Relaxed structures: SrYF5

In SrYF5, one F atom in 20 (2-fold site) was replaced by H, Cl or Br. All runs used one cell of 28 atoms, in which the atoms and the lattice relaxed.

SrYF5 (C2/c), relaxed in HSE06:
{"group": "C2/c", "cell": {"a": 4.294, "b": 15.723, "c": 5.728, "beta": 93.58}, "sites": [["F", "4e", 0, 0.122, 0.75], ["F", "8f", 0.0075, 0.311, 0.0036], ["F", "8f", 0.2316, 0.4612, 0.6024], ["Sr", "4e", 0, 0.1768, 0.25], ["Y", "4e", 0, 0.4246, 0.25]]}

H substituting for F (2-fold site) in SrYF5 (C2/c), 1 in 20, relaxed in HSE06:
28
Lattice="3.9433 0 5.7123 -4.6222 -0.0002 5.732 2.1412 -7.8602 -0.0048" pbc="T T T"
F 2.056 -5.942 1.427
Sr -0.083 -2.776 1.439
F 1.014 -0.61 2.277
F -0.2 -4.885 2.841
F 2.026 -2.963 2.88
F 0.783 -7.246 3.446
Sr 1.891 -5.081 4.287
F -0.255 -1.93 4.288
Y -2.406 -1.186 4.295
Y 1.897 -1.186 4.288
F -1.305 -7.255 5.141
F 2.991 -7.248 5.129
F -0.312 -4.89 5.741
F 3.976 -4.89 5.735
F -2.533 -2.963 5.704
F 1.784 -2.97 5.693
F -1.521 -0.611 6.305
F 2.763 -0.613 6.298
Y 3.858 -6.675 7.144
F 1.717 -5.941 7.146
Sr -0.426 -2.779 7.146
Y -0.424 -6.679 7.152
F 0.671 -0.614 7.998
F -0.541 -4.896 8.563
F 1.647 -2.971 8.604
F 0.457 -7.257 9.163
Sr 1.542 -5.08 10.01
H -0.594 -1.911 10.015

H substituting for F (2-fold site) in SrYF5 (C2/c), 1 in 20, relaxed in PBEsol:
28
Lattice="3.9294 -0.0001 5.6515 -4.582 -0.0007 5.6544 2.1273 -7.7938 -0.0002" pbc="T T T"
F 2.046 -5.863 1.414
Sr -0.08 -2.752 1.42
F 0.997 -0.603 2.248
F -0.196 -4.835 2.819
F 2.021 -2.946 2.836
F 0.797 -7.186 3.41
Sr 1.888 -5.037 4.239
F -0.245 -1.944 4.236
Y -2.382 -1.184 4.239
Y 1.892 -1.183 4.241
F -1.302 -7.198 5.075
F 2.967 -7.187 5.07
F 1.782 -2.953 5.64
F -2.508 -2.947 5.643
F -0.296 -4.841 5.659
F 3.965 -4.84 5.662
F -1.486 -0.605 6.23
F 2.771 -0.606 6.231
Y -0.408 -6.616 7.065
Y 3.847 -6.611 7.067
F 1.72 -5.863 7.066
Sr -0.41 -2.756 7.061
F 0.669 -0.608 7.9
F -0.524 -4.847 8.472
F 1.655 -2.955 8.492
F 0.485 -7.199 9.058
Sr 1.552 -5.038 9.893
H -0.571 -1.925 9.894

H substituting for F (2-fold site) in SrYF5 (C2/c), 1 in 20, relaxed in r2SCAN:
28
Lattice="3.9556 0 5.678 -4.5959 -0.0003 5.6694 2.1376 -7.831 0.0023" pbc="T T T"
F 2.057 -5.883 1.425
Sr -0.08 -2.765 1.435
F 1.006 -0.602 2.261
F -0.196 -4.864 2.834
F 2.033 -2.961 2.848
F 0.808 -7.229 3.422
Sr 1.903 -5.068 4.257
F -0.24 -1.96 4.254
Y -2.392 -1.192 4.251
Y 1.912 -1.192 4.259
F -1.303 -7.231 5.093
F 2.988 -7.229 5.094
F -0.288 -4.867 5.676
F 3.992 -4.866 5.687
F -2.512 -2.96 5.663
F 1.798 -2.967 5.667
F -1.484 -0.602 6.248
F 2.795 -0.605 6.261
Y -0.4 -6.643 7.091
Y 3.875 -6.64 7.098
F 1.738 -5.882 7.091
Sr -0.401 -2.767 7.075
F 0.68 -0.605 7.929
F -0.514 -4.869 8.502
F 1.676 -2.966 8.522
F 0.5 -7.232 9.091
Sr 1.572 -5.064 9.931
H -0.56 -1.928 9.93

Cl substituting for F (2-fold site) in SrYF5 (C2/c), 1 in 20, relaxed in HSE06:
28
Lattice="4.0554 -0.0379 5.6721 -4.9614 -0.0532 5.8388 2.2414 -7.8537 0.02" pbc="T T T"
F 2.118 -5.968 1.324
Sr -0.298 -2.741 1.586
F 1.025 -0.568 2.189
F 1.838 -2.962 2.855
F -0.238 -4.896 2.968
F 0.818 -7.222 3.492
F -0.347 -1.847 4.09
Sr 1.927 -5.026 4.268
Y 1.736 -1.139 4.266
Y -2.421 -1.19 4.354
F -1.354 -7.328 5.2
F 2.949 -7.232 5.201
F -2.317 -3.083 5.62
F 1.55 -2.916 5.685
F -0.291 -5.027 5.848
F 3.851 -4.869 5.901
F 2.679 -0.605 6.269
F -1.653 -0.653 6.4
Y 3.922 -6.677 7.19
Sr -0.489 -2.869 7.205
Y -0.56 -6.733 7.254
F 1.679 -6.077 7.497
F 0.677 -0.662 8.065
F -0.738 -4.98 8.626
F 1.652 -3.056 8.569
F 0.189 -7.332 9.347
Sr 1.58 -5.224 9.996
Cl -0.79 -2.344 10.171

Cl substituting for F (2-fold site) in SrYF5 (C2/c), 1 in 20, relaxed in PBEsol:
28
Lattice="4.0382 -0.029 5.6189 -4.8847 -0.0443 5.7443 2.218 -7.7863 0.0179" pbc="T T T"
F 2.113 -5.896 1.309
Sr -0.267 -2.725 1.55
F 1.004 -0.563 2.167
F 1.851 -2.941 2.807
F -0.227 -4.844 2.925
F 0.845 -7.164 3.441
F -0.322 -1.879 4.075
Sr 1.926 -4.98 4.222
Y 1.74 -1.131 4.222
Y -2.384 -1.179 4.289
F -1.338 -7.253 5.112
F 2.931 -7.163 5.137
F -2.328 -3.045 5.583
F 1.584 -2.905 5.639
F -0.28 -4.95 5.742
F 3.9 -4.823 5.791
F 2.702 -0.592 6.202
F -1.597 -0.634 6.316
Y -0.525 -6.655 7.145
Y 3.916 -6.605 7.107
Sr -0.465 -2.828 7.107
F 1.693 -5.974 7.366
F 0.686 -0.64 7.96
F -0.701 -4.915 8.523
F 1.675 -3.022 8.47
F 0.246 -7.255 9.212
Sr 1.568 -5.153 9.896
Cl -0.743 -2.321 10.021

Cl substituting for F (2-fold site) in SrYF5 (C2/c), 1 in 20, relaxed in r2SCAN:
28
Lattice="4.0746 -0.0201 5.646 -4.8846 -0.0337 5.7403 2.2285 -7.8245 0.0122" pbc="T T T"
F 2.132 -5.916 1.308
Sr -0.242 -2.743 1.54
F 1.009 -0.56 2.183
F 1.867 -2.953 2.819
F -0.222 -4.872 2.915
F 0.872 -7.205 3.433
F -0.306 -1.902 4.126
Sr 1.944 -5.009 4.237
Y 1.762 -1.135 4.24
Y -2.378 -1.178 4.292
F -1.323 -7.277 5.104
F 2.961 -7.198 5.147
F -2.354 -3.039 5.618
F -0.275 -4.954 5.73
F 1.631 -2.918 5.667
F 3.985 -4.854 5.776
F 2.739 -0.581 6.223
F -1.583 -0.619 6.325
Y -0.502 -6.668 7.143
Y 3.957 -6.625 7.124
Sr -0.439 -2.822 7.104
F 1.724 -5.969 7.336
F 0.714 -0.622 7.98
F -0.678 -4.926 8.528
F 1.725 -3.014 8.499
F 0.282 -7.274 9.213
Sr 1.57 -5.154 9.945
Cl -0.712 -2.311 10.024

Br substituting for F (2-fold site) in SrYF5 (C2/c), 1 in 20, relaxed in HSE06:
28
Lattice="4.0637 -0.0287 5.6751 -5.1558 -0.0291 5.9708 2.3049 -7.8576 -0.0342" pbc="T T T"
F 2.13 -5.986 1.156
Sr -0.388 -2.714 1.674
F 1.027 -0.554 2.187
F -0.306 -4.922 3.011
F 1.695 -2.975 2.959
F 0.834 -7.196 3.488
F -0.409 -1.768 4.13
Y 1.685 -1.098 4.29
Sr 1.806 -5.005 4.39
Y -2.481 -1.157 4.431
F -1.381 -7.312 5.214
F 2.964 -7.204 5.196
F -2.303 -3.084 5.628
F 1.47 -2.864 5.736
F -0.323 -5.036 5.879
F 3.69 -4.824 6.006
F 2.619 -0.589 6.306
F -1.789 -0.646 6.507
Y 3.934 -6.658 7.188
Sr -0.516 -2.85 7.228
Y -0.66 -6.726 7.309
F 1.608 -6.121 7.544
F 0.636 -0.636 8.135
F -0.798 -4.951 8.602
F 1.595 -3.028 8.628
F 0.041 -7.294 9.437
Sr 1.537 -5.235 10.008
Br -0.937 -2.383 10.296

Br substituting for F (2-fold site) in SrYF5 (C2/c), 1 in 20, relaxed in PBEsol:
28
Lattice="4.0424 -0.0261 5.6187 -5.079 -0.0261 5.8759 2.2807 -7.7926 -0.0286" pbc="T T T"
F 2.131 -5.924 1.161
Sr -0.365 -2.699 1.642
F 0.999 -0.552 2.164
F 1.713 -2.956 2.9
F -0.291 -4.872 2.976
F 0.857 -7.146 3.442
F -0.385 -1.807 4.115
Y 1.689 -1.095 4.242
Sr 1.829 -4.966 4.322
Y -2.446 -1.149 4.368
F -1.368 -7.242 5.132
F 2.937 -7.147 5.138
F -2.311 -3.059 5.584
F 1.508 -2.861 5.684
F -0.312 -4.968 5.786
F 3.733 -4.783 5.903
F 2.638 -0.581 6.237
F -1.742 -0.632 6.428
Y 3.919 -6.597 7.11
Sr -0.494 -2.817 7.126
Y -0.638 -6.654 7.209
F 1.621 -6.03 7.43
F 0.638 -0.626 8.026
F -0.781 -4.896 8.519
F 1.609 -3.004 8.526
F 0.09 -7.226 9.31
Sr 1.535 -5.174 9.898
Br -0.894 -2.364 10.148

Br substituting for F (2-fold site) in SrYF5 (C2/c), 1 in 20, relaxed in r2SCAN:
28
Lattice="4.082 -0.0263 5.6453 -5.0709 -0.0282 5.8621 2.2871 -7.8366 -0.0172" pbc="T T T"
F 2.143 -5.946 1.174
Sr -0.35 -2.724 1.635
F 1.002 -0.543 2.178
F 1.751 -2.96 2.881
F -0.271 -4.9 2.977
F 0.881 -7.2 3.441
F -0.366 -1.842 4.138
Sr 1.896 -5.001 4.288
Y 1.71 -1.107 4.255
Y -2.431 -1.157 4.365
F -1.346 -7.281 5.138
F 2.953 -7.201 5.166
F -2.315 -3.068 5.607
F 1.551 -2.889 5.693
F -0.293 -4.992 5.797
F 3.81 -4.829 5.899
F 2.669 -0.581 6.257
F -1.714 -0.63 6.432
Y 3.952 -6.635 7.141
Sr -0.469 -2.835 7.131
Y -0.604 -6.687 7.218
F 1.655 -6.044 7.455
F 0.671 -0.629 8.044
F -0.799 -4.939 8.556
F 1.654 -3.024 8.551
F 0.127 -7.266 9.33
Sr 1.558 -5.202 9.962
Br -0.851 -2.363 10.155
